Relaxed crystal structures

Cu2CdSnTe2S2 (C2), relaxed in HSE06:
{"group": "C2", "cell": {"a": 13.183, "b": 5.933, "c": 5.951, "beta": 118.07}, "sites": [["Cu", "4c", 0.2502, 0.5, 0.1973], ["Cd", "2a", 0, 0.0237, 0], ["Sn", "2b", 0, 0.4697, 0.5], ["S", "4c", 0.1324, 0.2514, 0.8753], ["Te", "4c", 0.1447, 0.7377, 0.4023]]}

Cu2SnSeS2 (Cc), relaxed in HSEsol:
{"group": "Cc", "cell": {"a": 6.701, "b": 11.605, "c": 6.73, "beta": 109.39}, "sites": [["Cu", "4a", 0.977, 0.4181, 0.992], ["Cu", "4a", 0.0201, 0.7373, 0.9933], ["Sn", "4a", 0.0256, 0.095, 0.0214], ["Se", "4a", 0.3697, 0.4077, 0.116], ["S", "4a", 0.4011, 0.0838, 0.1343], ["S", "4a", 0.378, 0.7585, 0.1347]]}
